Relaxed structures: F-43m LiZnN(110) on F-43m BeS(110)

1 cell of LiZnN(110) on 1 of BeS(110), with [1-10] along [1-10]; the film is strained by +0.1% and +0.1% in the plane and +0.1% along its normal. The learned potential PET-MAD placed the film on the substrate, for up to three pairs of terminations. DFT then relaxed up to 6 Å on each side of the interface, with the rest of the substrate held and the rest of the film rigid, and the same atoms of each slab alone.

The interface (11 Be, 13 Li, 13 N, 11 S and 13 Zn atoms), relaxed in r2SCAN+rVV10:
61
Lattice="3.4399 0 0 0 4.8647 0 0 0 53.76" pbc="T T F"
S 1.717 3.59 6.974
Be 3.438 4.526 7.466
Be 1.722 2.434 8.724
S 0.002 1.22 8.782
S 1.72 3.641 10.48
Be 0.001 4.861 10.511
S 0 1.216 12.204
Be 1.72 2.432 12.204
Be 0 0 13.924
S 1.72 3.648 13.924
S 0 1.216 15.644
Be 1.72 2.432 15.644
Be 0 0 17.364
S 1.72 3.648 17.364
S 0 1.216 19.084
Be 1.72 2.432 19.084
Be 0 0.004 20.811
S 1.72 3.658 20.773
Be 1.72 2.415 22.442
S 0 1.219 22.54
S 1.72 3.651 24.116
Be 0 0.097 24.403
Zn 1.719 2.067 25.82
N 3.439 0.836 25.913
Li 1.72 4.592 26.105
Li 3.438 2.007 27.578
N 1.72 3.248 27.633
Zn 0 4.432 27.677
N 3.439 0.814 29.344
Zn 1.719 2.035 29.328
Li 1.72 4.468 29.363
Li 3.439 2.027 31.055
N 1.719 3.243 31.055
Zn 3.439 4.46 31.055
N 3.439 0.811 32.775
Zn 1.719 2.027 32.775
Li 1.719 4.46 32.775
Li 3.439 2.027 34.496
N 1.719 3.243 34.496
Zn 3.439 4.46 34.496
N 3.439 0.811 36.216
Zn 1.719 2.027 36.216
Li 1.719 4.46 36.216
Li 3.439 2.027 37.937
N 1.719 3.243 37.937
Zn 3.439 4.46 37.937
N 3.439 0.811 39.657
Zn 1.719 2.027 39.657
Li 1.719 4.46 39.657
Li 3.439 2.027 41.378
N 1.719 3.243 41.378
Zn 3.439 4.46 41.378
N 0 0.811 43.073
Zn 1.719 2.01 43.062
Li 1.72 4.45 43.107
Li 3.439 2.078 44.72
N 1.72 3.252 44.835
Zn 3.438 4.48 44.863
Zn 1.719 1.81 46.297
N 0 0.843 46.456
Li 1.721 4.461 46.818

The strained slab of F-43m LiZnN(110) alone (13 Li, 13 N and 13 Zn atoms), relaxed in r2SCAN+rVV10:
39
Lattice="3.4399 0 0 0 4.8647 0 0 0 34.56" pbc="T T F"
Li 1.718 4.462 6.678
N 3.439 0.843 7.042
Zn 1.719 1.81 7.199
Zn 3.439 4.479 8.633
N 1.72 3.251 8.662
Li 3.437 2.076 8.777
N 0 0.812 10.423
Zn 1.718 2.009 10.435
Li 1.72 4.448 10.388
Li 3.439 2.028 12.119
N 1.719 3.244 12.119
Zn 3.439 4.461 12.119
N 3.439 0.812 13.839
Zn 1.719 2.028 13.839
Li 1.719 4.461 13.839
Li 3.439 2.028 15.56
N 1.719 3.244 15.56
Zn 3.439 4.461 15.56
N 3.439 0.812 17.28
Zn 1.719 2.028 17.28
Li 1.719 4.461 17.28
Li 3.439 2.028 19.001
N 1.719 3.244 19.001
Zn 3.439 4.461 19.001
N 3.439 0.812 20.721
Zn 1.719 2.028 20.721
Li 1.719 4.461 20.721
Li 3.439 2.028 22.442
N 1.719 3.244 22.442
Zn 3.439 4.461 22.442
N 0 0.812 24.137
Zn 1.719 2.011 24.126
Li 1.719 4.451 24.17
Li 3.439 2.079 25.784
N 1.72 3.253 25.898
Zn 3.438 4.481 25.927
Zn 1.719 1.811 27.361
N 3.439 0.844 27.52
Li 1.72 4.462 27.881
